Relaxed structures from a DFT study of atomic H adsorbed on Ru(10-15) precovered with 2.4 (EtCp) per nm²

They can include metastable forms and reference structures, such as a clean host or a free molecule. Learned potentials proposed many of the starting structures, and made any amorphous part.

A slab (C28H37Ru100), relaxed in rev-vdW-DF2 with the first 50 atoms held:
165
Lattice="14.2115 0 0 -6.4626 11.9131 0 0 0 25" pbc="T T F"
Ru 7.378 0.919 6
Ru 6.086 3.301 6
Ru 4.793 5.684 6
Ru 3.501 8.067 6
Ru 2.208 10.449 6
Ru 0.273 0.148 6.134
Ru -1.02 2.53 6.134
Ru -2.312 4.913 6.134
Ru -3.605 7.296 6.134
Ru -4.897 9.678 6.134
Ru 4.793 1.058 6.803
Ru 3.501 3.441 6.803
Ru 2.208 5.824 6.803
Ru 0.916 8.206 6.803
Ru -0.377 10.589 6.803
Ru 11.899 0.287 6.937
Ru 10.607 2.67 6.937
Ru 9.314 5.053 6.937
Ru 8.022 7.435 6.937
Ru 6.729 9.818 6.937
Ru 2.208 1.198 7.607
Ru 0.916 3.581 7.607
Ru -0.377 5.963 7.607
Ru -1.669 8.346 7.607
Ru -2.962 10.729 7.607
Ru 9.314 0.427 7.741
Ru 8.022 2.81 7.741
Ru 6.729 5.192 7.741
Ru 5.437 7.575 7.741
Ru 4.144 9.957 7.741
Ru -0.377 1.338 8.411
Ru -1.669 3.72 8.411
Ru -2.962 6.103 8.411
Ru -4.254 8.485 8.411
Ru -5.547 10.868 8.411
Ru 6.729 0.567 8.544
Ru 5.437 2.949 8.544
Ru 4.144 5.332 8.544
Ru 2.852 7.714 8.544
Ru 1.559 10.097 8.544
Ru 11.25 1.477 9.214
Ru 9.957 3.86 9.214
Ru 8.665 6.242 9.214
Ru 7.372 8.625 9.214
Ru 6.08 11.008 9.214
Ru 4.144 0.706 9.348
Ru 2.852 3.089 9.348
Ru 1.559 5.471 9.348
Ru 0.267 7.854 9.348
Ru -1.026 10.237 9.348
Ru 8.665 1.616 10.013
Ru 7.376 4.002 10.006
Ru 6.082 6.387 10.027
Ru 4.796 8.767 10.023
Ru 3.501 11.152 10.008
Ru 1.568 0.843 10.115
Ru 0.279 3.236 10.132
Ru -1.015 5.614 10.132
Ru -2.311 7.998 10.117
Ru -3.603 10.377 10.128
Ru 6.079 1.761 10.765
Ru 4.789 4.144 10.787
Ru 3.48 6.516 10.808
Ru 2.206 8.902 10.78
Ru 0.912 11.29 10.784
Ru 13.192 0.987 10.928
Ru 11.886 3.36 10.95
Ru 10.605 5.751 10.929
Ru 9.303 8.116 10.962
Ru 8.001 10.518 10.964
Ru 3.471 1.884 11.626
Ru 2.186 4.271 11.623
Ru 0.892 6.652 11.633
Ru -0.399 9.038 11.647
Ru -1.713 11.396 11.608
Ru 10.584 1.126 11.695
Ru 9.3 3.494 11.691
Ru 8 5.863 11.713
Ru 5.407 10.662 11.72
Ru 6.692 8.253 11.762
Ru 0.921 2.024 12.304
Ru -0.421 4.405 12.333
Ru -1.685 6.812 12.312
Ru -2.997 9.175 12.334
Ru -4.274 11.538 12.333
Ru 8.003 1.267 12.542
Ru 6.665 3.651 12.455
Ru 5.405 5.997 12.464
Ru 4.092 8.424 12.463
Ru 2.824 10.737 12.455
Ru 12.608 2.157 13.131
Ru 11.271 4.619 13.127
Ru 8.734 9.358 13.094
Ru 5.411 1.402 13.221
Ru 4.201 3.756 13.235
Ru 10.019 6.951 13.17
Ru 1.595 8.603 13.204
Ru 7.428 11.76 13.165
Ru 0.308 10.925 13.271
Ru 2.877 6.203 13.44
H 7.163 8.495 13.475
C 8.49 0.837 14.681
C 7.707 2.034 14.711
H 9.572 0.815 14.797
H 8.121 3.035 14.814
H 8.126 5.269 14.838
H 2.036 2.123 14.88
H 1.188 4.168 14.859
C 9.178 5.532 14.934
C 10.272 4.564 15.03
H 5.973 6.042 14.983
H 5.312 10.962 15.028
C 6.029 11.782 15.016
C 12.117 1.289 15.058
C 6.332 1.693 15.104
C 1.901 4.959 15.076
H -1.386 7.976 15.077
C 1.188 11.607 15.122
H -3.676 11.699 15.101
C 6.298 0.236 15.242
C -0.871 2.034 15.219
C 3.342 4.802 15.158
C -2.735 5.336 15.227
H 5.359 8.485 15.197
C 0.227 1.073 15.324
H 10.127 3.526 15.333
C 1.582 6.319 15.325
C -3.118 6.749 15.337
H 0.579 6.737 15.347
C 9.664 6.826 15.308
H -3.343 9.531 15.27
H 11.139 1.638 15.389
H 3.857 3.833 15.371
C 7.423 11.668 15.351
C 3.898 6.106 15.488
C 2.809 7.023 15.573
H 9.054 7.67 15.63
C 1.613 1.505 15.698
H 5.743 2.359 15.741
H -0.792 3.032 15.652
H -1.808 4.966 15.669
H 2.675 10.169 15.655
H 7.937 10.768 15.688
C 5.333 6.402 15.816
C -2.174 7.802 15.835
H 2.901 8.07 15.843
H -0.964 11.636 15.778
H 0.393 9.025 15.874
C 2.591 0.387 16.006
C 5.619 7.877 16.08
C 1.8 10.655 16.13
C -2.849 9.122 16.169
H 3.552 0.8 16.346
H 6.69 8.032 16.279
H -2.12 9.865 16.517
H 1.521 2.186 16.567
H 5.622 5.792 16.694
H -1.658 7.401 16.73
C 0.844 9.612 16.692
H -4.25 11.63 16.793
H 5.055 8.253 16.948
H -3.608 9 16.957
H 2.205 11.263 16.965
H 0.025 10.085 17.254
H 1.356 8.92 17.377

A slab (C28H37Ru100), relaxed in rev-vdW-DF2 with the first 50 atoms held:
165
Lattice="14.2115 0 0 -6.4626 11.9131 0 0 0 25" pbc="T T F"
Ru 7.378 0.919 6
Ru 6.086 3.301 6
Ru 4.793 5.684 6
Ru 3.501 8.067 6
Ru 2.208 10.449 6
Ru 0.273 0.148 6.134
Ru -1.02 2.53 6.134
Ru -2.312 4.913 6.134
Ru -3.605 7.296 6.134
Ru -4.897 9.678 6.134
Ru 4.793 1.058 6.803
Ru 3.501 3.441 6.803
Ru 2.208 5.824 6.803
Ru 0.916 8.206 6.803
Ru -0.377 10.589 6.803
Ru 11.899 0.287 6.937
Ru 10.607 2.67 6.937
Ru 9.314 5.053 6.937
Ru 8.022 7.435 6.937
Ru 6.729 9.818 6.937
Ru 2.208 1.198 7.607
Ru 0.916 3.581 7.607
Ru -0.377 5.963 7.607
Ru -1.669 8.346 7.607
Ru -2.962 10.729 7.607
Ru 9.314 0.427 7.741
Ru 8.022 2.81 7.741
Ru 6.729 5.192 7.741
Ru 5.437 7.575 7.741
Ru 4.144 9.957 7.741
Ru -0.377 1.338 8.411
Ru -1.669 3.72 8.411
Ru -2.962 6.103 8.411
Ru -4.254 8.485 8.411
Ru -5.547 10.868 8.411
Ru 6.729 0.567 8.544
Ru 5.437 2.949 8.544
Ru 4.144 5.332 8.544
Ru 2.852 7.714 8.544
Ru 1.559 10.097 8.544
Ru 11.25 1.477 9.214
Ru 9.957 3.86 9.214
Ru 8.665 6.242 9.214
Ru 7.372 8.625 9.214
Ru 6.08 11.008 9.214
Ru 4.144 0.706 9.348
Ru 2.852 3.089 9.348
Ru 1.559 5.471 9.348
Ru 0.267 7.854 9.348
Ru -1.026 10.237 9.348
Ru 8.664 1.615 10.016
Ru 7.377 4 10.003
Ru 6.086 6.39 10.008
Ru 4.798 8.766 10.015
Ru 3.497 11.153 10.008
Ru 1.574 0.85 10.12
Ru 0.278 3.238 10.133
Ru -1.01 5.616 10.134
Ru -2.308 7.997 10.114
Ru -3.605 10.382 10.123
Ru 6.084 1.759 10.787
Ru 4.79 4.138 10.766
Ru 3.499 6.519 10.759
Ru 2.203 8.909 10.788
Ru 0.909 11.289 10.77
Ru 13.188 0.982 10.942
Ru 10.599 5.749 10.928
Ru 11.885 3.359 10.952
Ru 9.3 8.123 10.951
Ru 8.001 10.522 10.973
Ru 2.178 4.271 11.638
Ru 0.888 6.647 11.649
Ru -0.408 9.035 11.631
Ru -1.724 11.408 11.6
Ru 10.584 1.136 11.696
Ru 3.475 1.892 11.653
Ru 9.289 3.495 11.703
Ru 8.002 5.876 11.706
Ru 6.728 8.266 11.708
Ru 5.426 10.655 11.727
Ru 0.919 2.036 12.314
Ru -0.41 4.406 12.338
Ru -1.683 6.808 12.319
Ru -2.998 9.194 12.319
Ru -4.274 11.539 12.331
Ru 6.691 3.632 12.446
Ru 5.394 6.019 12.48
Ru 4.072 8.399 12.48
Ru 2.809 10.756 12.471
Ru 8.008 1.252 12.566
Ru 12.608 2.164 13.135
Ru 11.275 4.636 13.132
Ru 8.729 9.359 13.098
Ru 5.429 1.397 13.244
Ru 10.009 6.974 13.157
Ru 1.56 8.57 13.209
H 4.405 10.092 13.233
Ru 0.249 10.905 13.229
Ru 7.436 11.755 13.19
Ru 4.137 3.801 13.265
Ru 2.845 6.204 13.283
C 5.644 6.344 14.621
C 8.473 0.535 14.745
H 6.574 6.905 14.717
C 7.86 1.83 14.754
H 9.545 0.372 14.862
H 8.415 2.758 14.892
C 5.545 4.917 14.884
H 2.046 2.1 15.032
C 4.344 6.916 14.965
H 5.223 11.033 15.044
C 5.959 11.835 15.043
C 12.093 1.347 15.072
C 6.434 1.665 15.108
H 6.416 4.283 15.053
C 10.449 4.768 15.133
C -2.538 5.535 15.117
C 9.353 5.738 15.099
C -2.926 6.959 15.104
C 1.017 11.425 15.141
H -3.734 11.594 15.088
C 6.208 0.231 15.232
C -0.868 2.054 15.217
H 0.682 5.318 15.174
H 8.301 5.472 15.177
H 4.205 7.971 15.212
C 0.199 1.053 15.334
C 4.21 4.611 15.326
C 9.864 7.065 15.302
H -2.223 7.777 15.268
H -4.731 9.176 15.34
H 11.112 1.727 15.361
C 3.46 5.878 15.407
C 7.344 11.671 15.373
H 10.338 3.763 15.545
H -1.574 5.204 15.497
H -0.097 8.825 15.532
H -0.749 3.062 15.614
H 8.046 8.145 15.639
H 5.905 2.381 15.742
H 2.245 9.749 15.673
H 7.813 10.76 15.735
H -1.125 11.726 15.734
C 1.589 1.411 15.77
H 3.949 3.734 15.928
C 9.124 8.249 15.855
C 2.528 0.24 16.02
C 1.391 10.313 16.101
C 1.113 5.2 16.183
H 2.002 7.171 16.25
H 1.399 4.146 16.301
H 3.489 0.608 16.407
C 2.317 6.121 16.359
C 0.25 9.352 16.439
H 1.488 1.999 16.704
H -4.347 11.452 16.763
H 0.337 5.428 16.931
H -0.613 9.884 16.868
H 1.767 10.774 17.037
H 0.572 8.6 17.174
H 2.707 6.017 17.392
C 9.331 8.428 17.367
H -3.817 8.588 17.599
H 8.762 9.291 17.745
H 8.993 7.532 17.909

A slab (C28H37Ru100), relaxed in rev-vdW-DF2 with the first 50 atoms held:
165
Lattice="14.2115 0 0 -6.4626 11.9131 0 0 0 25" pbc="T T F"
Ru 7.378 0.919 6
Ru 6.086 3.301 6
Ru 4.793 5.684 6
Ru 3.501 8.067 6
Ru 2.208 10.449 6
Ru 0.273 0.148 6.134
Ru -1.02 2.53 6.134
Ru -2.312 4.913 6.134
Ru -3.605 7.296 6.134
Ru -4.897 9.678 6.134
Ru 4.793 1.058 6.803
Ru 3.501 3.441 6.803
Ru 2.208 5.824 6.803
Ru 0.916 8.206 6.803
Ru -0.377 10.589 6.803
Ru 11.899 0.287 6.937
Ru 10.607 2.67 6.937
Ru 9.314 5.053 6.937
Ru 8.022 7.435 6.937
Ru 6.729 9.818 6.937
Ru 2.208 1.198 7.607
Ru 0.916 3.581 7.607
Ru -0.377 5.963 7.607
Ru -1.669 8.346 7.607
Ru -2.962 10.729 7.607
Ru 9.314 0.427 7.741
Ru 8.022 2.81 7.741
Ru 6.729 5.192 7.741
Ru 5.437 7.575 7.741
Ru 4.144 9.957 7.741
Ru -0.377 1.338 8.411
Ru -1.669 3.72 8.411
Ru -2.962 6.103 8.411
Ru -4.254 8.485 8.411
Ru -5.547 10.868 8.411
Ru 6.729 0.567 8.544
Ru 5.437 2.949 8.544
Ru 4.144 5.332 8.544
Ru 2.852 7.714 8.544
Ru 1.559 10.097 8.544
Ru 11.25 1.477 9.214
Ru 9.957 3.86 9.214
Ru 8.665 6.242 9.214
Ru 7.372 8.625 9.214
Ru 6.08 11.008 9.214
Ru 4.144 0.706 9.348
Ru 2.852 3.089 9.348
Ru 1.559 5.471 9.348
Ru 0.267 7.854 9.348
Ru -1.026 10.237 9.348
Ru 8.666 1.617 10.016
Ru 7.377 4.002 10.006
Ru 6.081 6.387 10.026
Ru 4.794 8.765 10.022
Ru 3.498 11.153 10.008
Ru 1.566 0.844 10.115
Ru 0.278 3.234 10.133
Ru -1.014 5.613 10.134
Ru -2.311 7.998 10.119
Ru -3.604 10.38 10.128
Ru 6.08 1.763 10.764
Ru 4.789 4.145 10.784
Ru 3.479 6.516 10.808
Ru 2.204 8.902 10.781
Ru 0.911 11.291 10.787
Ru 13.188 0.988 10.939
Ru 10.605 5.748 10.93
Ru 11.888 3.357 10.958
Ru 9.304 8.114 10.957
Ru 8 10.517 10.957
Ru 3.471 1.885 11.623
Ru 2.184 4.27 11.62
Ru 0.89 6.654 11.631
Ru -0.399 9.04 11.649
Ru -1.713 11.395 11.607
Ru 10.588 1.134 11.69
Ru 9.301 3.495 11.693
Ru 7.999 5.864 11.713
Ru 5.404 10.656 11.707
Ru 6.689 8.252 11.76
Ru 0.92 2.023 12.313
Ru -0.423 4.391 12.34
Ru -1.684 6.81 12.313
Ru -2.999 9.183 12.331
Ru -4.29 11.54 12.334
Ru 8.004 1.27 12.546
Ru 6.668 3.654 12.455
Ru 5.403 5.996 12.464
Ru 4.089 8.421 12.463
Ru 2.818 10.736 12.454
Ru 11.265 4.627 13.136
Ru 8.729 9.355 13.087
Ru 5.408 1.407 13.215
Ru 12.637 2.169 13.162
Ru 4.203 3.761 13.229
Ru 10.018 6.958 13.167
Ru 1.595 8.607 13.207
Ru 7.435 11.747 13.166
Ru 0.306 10.933 13.274
Ru 2.867 6.197 13.436
H 7.164 8.47 13.47
C 8.471 0.875 14.694
C 7.681 2.068 14.71
H 4.716 11.272 14.707
H 9.55 0.875 14.84
H 8.091 3.072 14.809
H 1.224 4.093 14.821
H 8.089 5.338 14.823
H 2.582 1.721 14.874
C 9.141 5.601 14.921
C 5.607 11.872 14.887
C 10.234 4.629 15.025
H 5.935 6.091 15.044
C 12.086 1.404 15.085
C 6.307 1.725 15.1
C 1.9 4.912 15.054
H -1.405 8.025 15.096
C 1.167 11.641 15.128
C 6.273 0.269 15.239
C 3.343 4.808 15.159
C -2.772 5.397 15.231
H 5.28 8.528 15.178
H -3.306 9.641 15.194
C 6.889 11.338 15.215
C -0.744 1.759 15.308
H 10.075 3.599 15.349
C 1.53 6.261 15.295
H 0.513 6.646 15.293
C -3.154 6.816 15.331
C 9.627 6.892 15.301
C 0.051 0.526 15.372
H 11.228 1.971 15.448
H 3.894 3.864 15.379
C 3.849 6.129 15.494
H 7.096 10.298 15.468
C 2.727 7.008 15.563
H 9.017 7.741 15.61
H 5.71 2.392 15.728
H -0.411 2.7 15.748
H -1.851 5.02 15.682
H 2.651 10.206 15.685
H -4.618 11.353 15.721
C 5.269 6.461 15.85
C -2.218 7.876 15.833
H 2.777 8.057 15.839
H -0.994 11.673 15.772
C 2.35 1.527 15.937
H 0.383 9.043 15.874
C 1.372 0.369 16.075
C 5.523 7.946 16.084
C -2.884 9.215 16.122
C 1.769 10.691 16.146
H 6.584 8.118 16.317
H 1.948 2.449 16.382
H 3.297 1.296 16.45
H -2.161 9.937 16.523
C 0.812 9.641 16.696
H 5.543 5.88 16.752
H -1.733 7.491 16.752
H 4.926 8.336 16.924
H -3.697 9.111 16.858
H 2.16 11.3 16.986
H 1.154 0.213 17.152
H -0.023 10.109 17.238
H 1.318 8.96 17.396

A slab (C28H37Ru100), relaxed in rev-vdW-DF2 with the first 50 atoms held:
165
Lattice="14.2115 0 0 -6.4626 11.9131 0 0 0 25" pbc="T T F"
Ru 7.378 0.919 6
Ru 6.086 3.301 6
Ru 4.793 5.684 6
Ru 3.501 8.067 6
Ru 2.208 10.449 6
Ru 0.273 0.148 6.134
Ru -1.02 2.53 6.134
Ru -2.312 4.913 6.134
Ru -3.605 7.296 6.134
Ru -4.897 9.678 6.134
Ru 4.793 1.058 6.803
Ru 3.501 3.441 6.803
Ru 2.208 5.824 6.803
Ru 0.916 8.206 6.803
Ru -0.377 10.589 6.803
Ru 11.899 0.287 6.937
Ru 10.607 2.67 6.937
Ru 9.314 5.053 6.937
Ru 8.022 7.435 6.937
Ru 6.729 9.818 6.937
Ru 2.208 1.198 7.607
Ru 0.916 3.581 7.607
Ru -0.377 5.963 7.607
Ru -1.669 8.346 7.607
Ru -2.962 10.729 7.607
Ru 9.314 0.427 7.741
Ru 8.022 2.81 7.741
Ru 6.729 5.192 7.741
Ru 5.437 7.575 7.741
Ru 4.144 9.957 7.741
Ru -0.377 1.338 8.411
Ru -1.669 3.72 8.411
Ru -2.962 6.103 8.411
Ru -4.254 8.485 8.411
Ru -5.547 10.868 8.411
Ru 6.729 0.567 8.544
Ru 5.437 2.949 8.544
Ru 4.144 5.332 8.544
Ru 2.852 7.714 8.544
Ru 1.559 10.097 8.544
Ru 11.25 1.477 9.214
Ru 9.957 3.86 9.214
Ru 8.665 6.242 9.214
Ru 7.372 8.625 9.214
Ru 6.08 11.008 9.214
Ru 4.144 0.706 9.348
Ru 2.852 3.089 9.348
Ru 1.559 5.471 9.348
Ru 0.267 7.854 9.348
Ru -1.026 10.237 9.348
Ru 8.663 1.614 10.018
Ru 7.377 4.002 10.007
Ru 6.087 6.389 10.017
Ru 4.795 8.77 10.017
Ru 3.499 11.151 10.008
Ru 1.572 0.847 10.119
Ru 0.279 3.237 10.135
Ru -1.009 5.615 10.137
Ru -2.31 7.995 10.116
Ru -3.606 10.379 10.128
Ru 6.084 1.758 10.785
Ru 4.788 4.136 10.771
Ru 3.499 6.526 10.762
Ru 2.202 8.908 10.789
Ru 0.918 11.285 10.769
Ru 13.188 0.987 10.93
Ru 11.884 3.358 10.948
Ru 10.598 5.747 10.926
Ru 9.301 8.121 10.958
Ru 8.004 10.521 10.967
Ru 2.177 4.271 11.636
Ru -0.402 9.033 11.631
Ru -1.725 11.405 11.6
Ru 10.581 1.127 11.697
Ru 3.472 1.893 11.651
Ru 9.287 3.491 11.703
Ru 8.007 5.868 11.71
Ru 0.893 6.649 11.651
Ru 6.696 8.268 11.737
Ru 5.401 10.659 11.719
Ru 0.916 2.026 12.313
Ru -0.409 4.401 12.34
Ru -1.689 6.812 12.318
Ru -2.989 9.186 12.327
Ru -4.279 11.545 12.336
Ru 6.689 3.631 12.448
Ru 5.387 6.005 12.485
Ru 4.065 8.419 12.465
Ru 2.824 10.748 12.457
Ru 8.002 1.247 12.569
Ru 12.597 2.158 13.129
Ru 11.279 4.627 13.127
Ru 8.733 9.365 13.096
Ru 5.425 1.392 13.241
Ru 10.022 6.962 13.163
Ru 1.576 8.578 13.213
Ru 0.252 10.903 13.23
Ru 7.421 11.761 13.174
Ru 4.13 3.794 13.268
Ru 2.852 6.209 13.287
H 7.089 8.652 13.442
C 5.641 6.306 14.633
H 6.575 6.86 14.724
C 8.456 0.509 14.754
C 7.853 1.808 14.76
H 9.526 0.335 14.867
H 8.413 2.733 14.902
C 5.533 4.881 14.899
H 5.158 10.973 14.92
C 12.037 1.288 15.029
C 4.345 6.887 14.976
C 5.898 11.772 14.968
C 6.423 1.651 15.11
H 1.976 2.04 15.094
H 6.402 4.244 15.065
C 10.474 4.736 15.135
C -2.51 5.497 15.112
C 9.383 5.712 15.112
C -2.889 6.922 15.104
H -3.787 11.537 15.09
C 6.19 0.219 15.237
C -0.926 1.984 15.226
H 0.707 5.19 15.181
H 8.329 5.452 15.2
H 4.213 7.944 15.219
C 0.995 11.407 15.152
C 0.135 0.976 15.343
H 11.053 1.667 15.307
C 4.197 4.583 15.337
C 9.902 7.036 15.314
H -2.181 7.736 15.268
C 7.272 11.596 15.342
C 3.452 5.854 15.412
H -4.752 9.14 15.365
H 10.36 3.728 15.538
H -1.543 5.159 15.479
H -0.111 8.799 15.511
H 5.897 2.369 15.743
H -0.813 2.981 15.654
H 2.221 9.732 15.682
H 7.729 10.67 15.686
H -1.15 11.72 15.732
C 1.517 1.327 15.808
H 8.094 8.068 15.796
H 3.924 3.704 15.93
C 9.18 8.208 15.916
C 2.463 0.156 16.035
C 1.361 10.29 16.108
C 1.125 5.131 16.2
H 1.952 7.131 16.206
H 3.418 0.52 16.442
H 1.441 4.093 16.369
C 2.299 6.096 16.351
C 0.22 9.323 16.426
H 1.401 1.888 16.757
H -0.651 9.85 16.845
H -4.414 11.346 16.754
H 0.333 5.368 16.927
H 1.728 10.744 17.051
H 0.535 8.569 17.161
H 2.686 6.039 17.388
C 9.52 8.402 17.401
H -3.619 8.61 17.535
H 8.95 9.24 17.831
H 9.276 7.494 17.973
